Relaxed structures: F-43m BeSe(110) on Fm-3m GeTe(110)

4 cells of BeSe(110) on 3 of GeTe(110), with [1-10] along [1-1-2]; the film is strained by −0.1% and −0.1% in the plane and +0.2% along its normal. The learned potential PET-MAD placed the film on the substrate, for up to three pairs of terminations. DFT then relaxed up to 6 Å on each side of the interface, with the rest of the substrate held and the rest of the film rigid, and the same atoms of each slab alone.

The interface (40 Be, 33 Ge, 40 Se and 33 Te atoms), relaxed in r2SCAN+rVV10:
146
Lattice="4.2036 5.9447 0 -8.4071 5.9447 0 0 0 56" pbc="T T F"
Te 0.003 2.885 7.552
Te -4.201 8.83 7.552
Te 0.002 8.83 7.552
Ge 0.003 0.172 7.845
Ge -4.2 6.117 7.845
Ge 0.003 6.117 7.845
Ge -2.098 3.04 9.439
Ge 2.106 3.04 9.439
Ge -2.098 8.985 9.439
Te -6.303 5.878 9.681
Te -2.099 5.878 9.681
Te 2.104 5.878 9.681
Te 0 2.919 11.882
Te -4.204 8.864 11.882
Te 0 8.864 11.882
Ge 0.002 0.193 11.965
Ge -4.202 6.138 11.965
Ge 0.002 6.138 11.965
Ge -2.102 2.972 13.918
Ge 2.102 2.972 13.918
Te -6.305 5.945 13.918
Te -2.102 5.945 13.918
Te 2.102 5.945 13.918
Ge -2.102 8.917 13.918
Ge 0 0 16.02
Te -4.204 2.972 16.02
Te 0 2.972 16.02
Ge -4.204 5.945 16.02
Ge 0 5.945 16.02
Te -4.204 8.917 16.02
Ge -2.102 2.972 18.122
Ge 2.102 2.972 18.122
Te -6.305 5.945 18.122
Te -2.102 5.945 18.122
Te 2.102 5.945 18.122
Ge -2.102 8.917 18.122
Ge 0 0 20.223
Te -4.204 2.972 20.223
Te 0 2.972 20.223
Ge -4.204 5.945 20.223
Ge 0 5.945 20.223
Te -4.204 8.917 20.223
Ge -2.102 2.972 22.325
Ge 2.102 2.972 22.325
Te -6.305 5.945 22.325
Te -2.102 5.945 22.325
Te 2.102 5.945 22.325
Ge -2.102 8.917 22.325
Ge -4.196 5.718 24.283
Ge 0.006 5.721 24.284
Ge -4.196 11.665 24.278
Te -4.199 2.99 24.366
Te -0.019 2.991 24.367
Te -4.202 8.935 24.35
Te -6.305 5.971 26.567
Te -2.112 5.965 26.591
Te 2.083 5.973 26.57
Ge -6.295 8.815 26.695
Ge -2.073 8.814 26.727
Ge -2.109 2.864 26.784
Ge -4.218 5.711 28.425
Ge 0.004 5.696 28.429
Ge -4.206 11.647 28.404
Te -4.2 8.962 28.532
Te 0.036 2.982 28.602
Te -4.239 3.013 28.653
Se -2.324 1.76 31.823
Se -6.551 4.734 31.815
Se -0.247 4.769 31.874
Se -4.452 7.686 31.884
Be -0.435 2.665 32.316
Be -4.664 5.612 32.372
Be 1.652 5.645 32.378
Be -2.561 8.602 32.353
Be -3.311 2.451 33.704
Be -7.525 5.436 33.7
Be -1.224 5.448 33.739
Be -5.426 8.396 33.739
Se 0.875 1.724 33.767
Se -3.322 4.681 33.782
Se 2.984 4.688 33.78
Se -1.223 7.676 33.778
Se -2.286 1.727 35.586
Be -0.179 2.466 35.606
Se -6.492 4.707 35.582
Se -0.183 4.701 35.594
Be -4.382 5.437 35.611
Be 1.926 5.441 35.612
Se -4.385 7.671 35.599
Be -2.278 8.419 35.611
Se 0.875 1.725 37.419
Be -3.327 2.464 37.42
Se -3.329 4.697 37.419
Se 2.977 4.697 37.419
Be -7.53 5.437 37.42
Be -1.225 5.437 37.42
Se -1.227 7.669 37.419
Be -5.428 8.409 37.42
Se -2.278 1.725 39.246
Be -0.174 2.464 39.247
Se -6.481 4.697 39.246
Se -0.176 4.697 39.246
Be -4.377 5.437 39.247
Be 1.928 5.437 39.247
Se -4.38 7.669 39.246
Be -2.276 8.409 39.247
Se 0.875 1.725 41.073
Be -3.327 2.464 41.074
Se -3.329 4.697 41.073
Se 2.977 4.697 41.073
Be -7.53 5.437 41.074
Be -1.225 5.437 41.074
Se -1.227 7.669 41.073
Be -5.428 8.409 41.074
Se -2.278 1.725 42.9
Be -0.174 2.464 42.901
Se -6.481 4.697 42.9
Se -0.176 4.697 42.9
Be -4.377 5.437 42.901
Be 1.928 5.437 42.901
Se -4.38 7.669 42.9
Be -2.276 8.409 42.901
Se 0.869 1.728 44.723
Be -3.331 2.47 44.702
Se -3.335 4.701 44.723
Se 2.971 4.701 44.723
Be -7.535 5.442 44.702
Be -1.23 5.442 44.702
Se -1.233 7.673 44.723
Be -5.433 8.415 44.702
Se -2.272 1.722 46.532
Se -6.476 4.695 46.532
Se -0.171 4.695 46.532
Se -4.374 7.667 46.532
Be -0.164 2.461 46.595
Be -4.368 5.434 46.595
Be 1.938 5.434 46.595
Be -2.266 8.406 46.595
Be -3.629 2.683 47.925
Be -7.832 5.655 47.925
Be -1.527 5.655 47.925
Be -5.731 8.627 47.925
Se 0.809 1.773 48.474
Se -3.394 4.746 48.474
Se 2.911 4.746 48.474
Se -1.292 7.718 48.474

The strained slab of F-43m BeSe(110) alone (40 Be and 40 Se atoms), relaxed in r2SCAN+rVV10:
80
Lattice="4.2036 5.9447 0 -8.4071 5.9447 0 0 0 30.24" pbc="T T F"
Se -2.344 1.771 6.794
Se -6.548 4.744 6.794
Se -0.243 4.743 6.794
Se -4.446 7.716 6.795
Be -0.467 2.673 7.339
Be -4.67 5.645 7.339
Be 1.635 5.645 7.339
Be -2.569 8.618 7.339
Se 0.874 1.724 8.743
Be -3.324 2.464 8.672
Se -3.329 4.697 8.743
Se 2.976 4.697 8.743
Be -7.528 5.436 8.672
Be -1.223 5.436 8.672
Se -1.227 7.669 8.743
Be -5.426 8.409 8.672
Se -2.291 1.733 10.549
Se -6.495 4.706 10.549
Se -0.189 4.706 10.549
Se -4.393 7.678 10.549
Be -0.182 2.472 10.576
Be -4.386 5.444 10.576
Be 1.919 5.444 10.576
Be -2.284 8.416 10.576
Se 0.871 1.727 12.38
Be -3.33 2.466 12.381
Se -3.332 4.699 12.38
Se 2.973 4.699 12.38
Be -7.534 5.439 12.381
Be -1.228 5.439 12.381
Se -1.231 7.672 12.38
Be -5.432 8.411 12.381
Se -2.281 1.727 14.206
Be -0.177 2.466 14.208
Se -6.485 4.699 14.206
Se -0.18 4.699 14.206
Be -4.381 5.439 14.208
Be 1.924 5.439 14.208
Se -4.383 7.672 14.206
Be -2.279 8.411 14.208
Se 0.871 1.727 16.033
Be -3.33 2.466 16.035
Se -3.332 4.699 16.033
Se 2.973 4.699 16.033
Be -7.534 5.439 16.035
Be -1.228 5.439 16.035
Se -1.231 7.672 16.033
Be -5.432 8.411 16.035
Se -2.281 1.727 17.86
Be -0.177 2.466 17.861
Se -6.485 4.699 17.86
Se -0.18 4.699 17.86
Be -4.381 5.439 17.861
Be 1.924 5.439 17.861
Se -4.383 7.672 17.86
Be -2.279 8.411 17.861
Se 0.865 1.731 19.684
Be -3.335 2.472 19.662
Se -3.338 4.703 19.684
Se 2.967 4.703 19.684
Be -7.538 5.444 19.662
Be -1.233 5.444 19.662
Se -1.236 7.675 19.684
Be -5.437 8.417 19.662
Se -2.276 1.725 21.492
Se -6.48 4.697 21.492
Se -0.174 4.697 21.492
Se -4.378 7.67 21.492
Be -0.168 2.464 21.556
Be -4.371 5.436 21.556
Be 1.934 5.436 21.556
Be -2.269 8.408 21.556
Be -3.633 2.685 22.886
Be -7.836 5.657 22.886
Be -1.531 5.657 22.886
Be -5.734 8.629 22.886
Se 0.806 1.776 23.435
Se -3.398 4.748 23.435
Se 2.908 4.748 23.435
Se -1.296 7.72 23.435
